Relaxed point defects in V2C (Pbcn)

Each is one defect in a periodic cell, named by the atoms that it adds and removes. Nearby atoms may have rearranged, and its site needn't be the most stable one. Unless it was free, the lattice is the bulk crystal's, which may come from another functional.

W in place of one V atom (C32V63W), relaxed in r2SCAN:
96
Lattice="9.0222 -5.7379 0 18.0444 0 0 -9.0222 11.4757 10.0048" pbc="T T T"
W 10.104 -5.059 0.387
V 14.627 -5.065 0.378
V 19.139 -5.066 0.379
V 23.648 -5.07 0.38
V 5.672 -2.198 0.381
V 10.175 -2.18 0.377
V 14.695 -2.198 0.38
V 19.205 -2.212 0.374
C 22.558 -3.593 1.249
C 6.762 -0.714 1.25
C 13.535 -3.587 1.252
C 18.042 -3.59 1.251
C 8.987 -3.542 1.271
C 20.329 -0.758 1.257
C 11.275 -0.718 1.253
C 15.787 -0.72 1.251
V 7.848 -2.185 2.139
V 12.371 -2.196 2.122
V 16.883 -2.198 2.121
V 21.402 -2.208 2.125
V 3.418 0.674 2.122
V 7.926 0.675 2.122
V 12.437 0.67 2.12
V 16.933 0.674 2.129
V 5.603 -0.668 2.882
V 10.115 -0.667 2.885
V 14.625 -0.671 2.883
V 19.143 -0.675 2.893
V 1.161 2.202 2.893
V 5.673 2.2 2.882
V 10.182 2.196 2.882
V 14.692 2.199 2.884
C 2.258 0.72 3.756
C 6.766 0.722 3.753
C 11.278 0.722 3.752
C 15.783 0.721 3.757
C -0.003 3.595 3.759
C 4.511 3.588 3.751
C 9.022 3.588 3.753
C 13.535 3.59 3.755
V 3.351 2.198 4.621
V 7.863 2.199 4.622
V 12.372 2.198 4.623
V 16.882 2.199 4.626
V -1.095 5.071 4.625
V 3.417 5.067 4.617
V 7.927 5.067 4.62
V 12.439 5.067 4.623
V 5.606 0.671 5.384
V 10.12 0.671 5.383
V 14.627 0.669 5.385
V 19.138 0.67 5.384
V 1.161 3.538 5.384
V 5.672 3.539 5.382
V 10.183 3.539 5.384
V 14.697 3.541 5.382
C 2.26 5.013 6.246
C 4.512 2.147 6.251
C 9.023 2.147 6.254
C 18.044 2.147 6.253
C 13.536 2.153 6.252
C 6.768 5.016 6.252
C 11.279 5.017 6.252
C 15.79 5.019 6.255
V 3.352 3.534 7.12
V 7.86 3.538 7.119
V 12.372 3.539 7.124
V 16.883 3.538 7.121
V -1.093 6.407 7.125
V 3.429 6.399 7.108
V 7.928 6.407 7.121
V 12.44 6.407 7.123
V 1.098 5.054 7.874
V 5.609 5.065 7.882
V 10.117 5.067 7.882
V 14.628 5.068 7.884
V -3.35 7.934 7.88
V 1.158 7.94 7.884
V 5.674 7.937 7.882
V 10.184 7.93 7.88
C 2.291 6.448 8.719
C -4.507 9.319 8.75
C -0.008 9.335 8.749
C 9.018 9.318 8.75
C -2.257 6.457 8.755
C 6.766 6.458 8.752
C 11.279 6.456 8.753
C 4.513 9.328 8.753
V 3.356 7.941 9.626
V 7.858 7.935 9.625
V 12.374 7.93 9.622
V -1.182 7.953 9.62
V -5.58 10.799 9.62
V -1.096 10.811 9.626
V 3.414 10.802 9.625
V 7.934 10.807 9.624

W in place of one C atom (C31V64W), relaxed in r2SCAN:
96
Lattice="9.0222 -5.7379 0 18.0444 0 0 -9.0222 11.4757 10.0048" pbc="T T T"
V 10.077 -5.172 0.209
V 14.59 -5.057 0.338
V 23.643 -5.059 0.378
V 19.135 -5.036 0.36
V 5.634 -2.186 0.394
V 14.698 -2.218 0.356
V 19.19 -2.206 0.377
C 13.526 -3.594 1.233
C 18.034 -3.591 1.249
C 22.512 -3.578 1.239
C 15.743 -0.753 1.223
C 2.223 -0.694 1.236
C 11.3 -0.693 1.22
C 6.689 -0.642 1.224
W 9.396 -3.348 1.681
V 12.38 -2.209 2.089
V 16.885 -2.194 2.102
V 21.34 -2.185 2.117
V 16.841 0.609 2.124
V 3.357 0.716 2.122
V 7.893 0.709 2.121
V 12.429 0.672 2.118
V 7.482 -2.074 2.299
V 10.08 -0.688 2.822
V 5.696 2.209 2.848
V 14.607 -0.678 2.876
V 5.528 -0.616 2.894
V 19.086 -0.566 2.862
V 10.18 2.22 2.875
V 14.603 2.176 2.883
V 1.644 2.424 3.59
C 11.249 0.697 3.721
C -0.04 3.587 3.705
C 4.551 3.566 3.731
C 9.037 3.627 3.724
C 13.496 3.579 3.737
C 20.375 0.601 3.835
C 6.758 0.737 3.766
C 15.746 0.718 3.761
V 3.549 2.073 4.648
V 7.877 2.217 4.587
V 12.353 2.172 4.618
V 16.926 2.165 4.596
V 3.349 4.984 4.562
V -1.104 5.078 4.622
V 7.919 5.062 4.622
V 12.464 5.017 4.694
V 14.71 3.533 5.344
V 5.655 0.672 5.419
V 10.115 0.67 5.351
V 14.613 0.653 5.378
V 5.691 3.542 5.379
V 10.184 3.539 5.361
V 19.179 0.663 5.474
V 1.04 3.611 5.484
C 9.014 2.14 6.21
C 13.538 2.152 6.235
C 2.267 5.007 6.229
C 6.76 5.018 6.248
C 4.584 2.139 6.321
C 18.023 2.114 6.282
C 11.304 4.977 6.288
C 15.8 5 6.26
V 3.358 3.514 7.104
V 7.847 3.517 7.079
V 12.362 3.506 7.144
V 16.865 3.507 7.122
V -1.072 6.388 7.126
V 3.435 6.367 7.072
V 7.908 6.393 7.131
V 12.466 6.397 7.143
V 1.091 5.032 7.847
V 1.166 7.905 7.812
V 5.602 5.056 7.873
V 10.107 5.106 7.87
V 14.641 5.059 7.883
V -3.321 7.949 7.931
V 5.682 7.921 7.858
V 10.183 7.941 7.901
C -0.037 9.308 8.647
C 2.295 6.444 8.676
C 11.294 6.47 8.745
C -4.522 9.336 8.748
C 4.533 9.315 8.741
C 6.768 6.431 8.752
C -2.237 6.466 8.763
C 9.003 9.321 8.752
V 3.371 7.913 9.585
V 7.857 7.918 9.615
V 12.354 7.957 9.613
V -5.61 10.802 9.613
V -1.086 10.768 9.649
V 3.471 10.84 9.614
V 7.905 10.79 9.609
V -1.116 7.946 9.669
V 1.389 9.441 9.991
